Relaxed structures: HgIn4Sb4S

In HgIn4Sb4S, every S atom was replaced by Se or Te. Each began in the structure of HgIn4Sb4S, and the atoms and the lattice relaxed within its symmetry.

HgIn4Sb4S (R3m), relaxed in SOGGA (VASP):
{"group": "R3m", "cell": {"a": 4.54, "c": 54.717}, "sites": [["Hg", "3a", 0, 0, 0.9997], ["In", "3a", 0, 0, 0.1968], ["In", "3a", 0, 0, 0.3925], ["In", "3a", 0, 0, 0.5992], ["In", "3a", 0, 0, 0.7944], ["S", "3a", 0, 0, 0.3472], ["Sb", "3a", 0, 0, 0.1455], ["Sb", "3a", 0, 0, 0.5478], ["Sb", "3a", 0, 0, 0.7432], ["Sb", "3a", 0, 0, 0.9498]]}

HgIn4Sb4Se (R3m), relaxed in r2SCAN (VASP):
{"group": "R3m", "cell": {"a": 4.61, "c": 55.852}, "sites": [["Hg", "3a", 0, 0, 0.0026], ["In", "3a", 0, 0, 0.2046], ["In", "3a", 0, 0, 0.4018], ["In", "3a", 0, 0, 0.6054], ["In", "3a", 0, 0, 0.8032], ["Sb", "3a", 0, 0, 0.0518], ["Sb", "3a", 0, 0, 0.2554], ["Sb", "3a", 0, 0, 0.4527], ["Sb", "3a", 0, 0, 0.8541], ["Se", "3a", 0, 0, 0.6523]]}

HgIn4Sb4Se (R3m), relaxed in PBEsol (VASP):
{"group": "R3m", "cell": {"a": 4.58, "c": 55.498}, "sites": [["Hg", "3a", 0, 0, 0.9979], ["In", "3a", 0, 0, 0.1968], ["In", "3a", 0, 0, 0.3944], ["In", "3a", 0, 0, 0.5983], ["In", "3a", 0, 0, 0.7954], ["Sb", "3a", 0, 0, 0.1459], ["Sb", "3a", 0, 0, 0.5473], ["Sb", "3a", 0, 0, 0.7445], ["Sb", "3a", 0, 0, 0.9485], ["Se", "3a", 0, 0, 0.3472]]}

HgIn4Sb4Se (R3m), relaxed in SOGGA (VASP):
{"group": "R3m", "cell": {"a": 4.562, "c": 55.287}, "sites": [["Hg", "3a", 0, 0, 0.998], ["In", "3a", 0, 0, 0.1968], ["In", "3a", 0, 0, 0.3943], ["In", "3a", 0, 0, 0.5983], ["In", "3a", 0, 0, 0.7953], ["Sb", "3a", 0, 0, 0.1459], ["Sb", "3a", 0, 0, 0.5474], ["Sb", "3a", 0, 0, 0.7445], ["Sb", "3a", 0, 0, 0.9486], ["Se", "3a", 0, 0, 0.3471]]}

HgIn4Sb4Te (R3m), relaxed in PBEsol (VASP):
{"group": "R3m", "cell": {"a": 4.615, "c": 56.447}, "sites": [["Hg", "3a", 0, 0, 0.995], ["In", "3a", 0, 0, 0.1968], ["In", "3a", 0, 0, 0.3971], ["In", "3a", 0, 0, 0.5968], ["In", "3a", 0, 0, 0.7968], ["Sb", "3a", 0, 0, 0.1467], ["Sb", "3a", 0, 0, 0.5466], ["Sb", "3a", 0, 0, 0.7466], ["Sb", "3a", 0, 0, 0.9465], ["Te", "3a", 0, 0, 0.3472]]}

HgIn4Sb4Te (R3m), relaxed in SOGGA (VASP):
{"group": "R3m", "cell": {"a": 4.595, "c": 56.213}, "sites": [["Hg", "3a", 0, 0, 0.9951], ["In", "3a", 0, 0, 0.1968], ["In", "3a", 0, 0, 0.397], ["In", "3a", 0, 0, 0.5968], ["In", "3a", 0, 0, 0.7968], ["Sb", "3a", 0, 0, 0.1467], ["Sb", "3a", 0, 0, 0.5467], ["Sb", "3a", 0, 0, 0.7466], ["Sb", "3a", 0, 0, 0.9465], ["Te", "3a", 0, 0, 0.3472]]}

HgIn4Sb4Se (R3m), held on the lattice of HgIn4Sb4S, relaxed in r2SCAN (VASP):
{"group": "R3m", "cell": {"a": 4.591, "c": 55.256}, "sites": [["Hg", "3a", 0, 0, 0.9977], ["In", "3a", 0, 0, 0.1969], ["In", "3a", 0, 0, 0.3946], ["In", "3a", 0, 0, 0.5983], ["In", "3a", 0, 0, 0.7955], ["Sb", "3a", 0, 0, 0.1459], ["Sb", "3a", 0, 0, 0.5472], ["Sb", "3a", 0, 0, 0.7445], ["Sb", "3a", 0, 0, 0.9482], ["Se", "3a", 0, 0, 0.3475]]}

HgIn4Sb4Se (R3m), held on the lattice of HgIn4Sb4S, relaxed in PBEsol (VASP):
{"group": "R3m", "cell": {"a": 4.559, "c": 54.941}, "sites": [["Hg", "3a", 0, 0, 0.0019], ["In", "3a", 0, 0, 0.2046], ["In", "3a", 0, 0, 0.4016], ["In", "3a", 0, 0, 0.6056], ["In", "3a", 0, 0, 0.8031], ["Sb", "3a", 0, 0, 0.0515], ["Sb", "3a", 0, 0, 0.2556], ["Sb", "3a", 0, 0, 0.4527], ["Sb", "3a", 0, 0, 0.8541], ["Se", "3a", 0, 0, 0.653]]}

HgIn4Sb4Se (R3m), held on the lattice of HgIn4Sb4S, relaxed in SOGGA (VASP):
{"group": "R3m", "cell": {"a": 4.541, "c": 54.715}, "sites": [["Hg", "3a", 0, 0, 0.0018], ["In", "3a", 0, 0, 0.2046], ["In", "3a", 0, 0, 0.4016], ["In", "3a", 0, 0, 0.6057], ["In", "3a", 0, 0, 0.8031], ["Sb", "3a", 0, 0, 0.0515], ["Sb", "3a", 0, 0, 0.2556], ["Sb", "3a", 0, 0, 0.4527], ["Sb", "3a", 0, 0, 0.8542], ["Se", "3a", 0, 0, 0.6531]]}
